Relaxed crystal structures

HfZr4N5 (I4/m), relaxed in r2SCAN:
{"group": "I4/m", "cell": {"a": 7.238, "c": 4.566}, "sites": [["Hf", "2a", 0, 0, 0], ["Zr", "8h", 0.2001, 0.4021, 0], ["N", "2b", 0, 0, 0.5], ["N", "8h", 0.0986, 0.7055, 0]]}

HfZr2N3 (P-3m1), relaxed in r2SCAN:
{"group": "P-3m1", "cell": {"a": 3.228, "c": 7.912}, "sites": [["Hf", "1a", 0, 0, 0], ["Zr", "2d", "1/3", "2/3", 0.3342], ["N", "1b", 0, 0, 0.5], ["N", "2d", "1/3", "2/3", 0.8404]]}
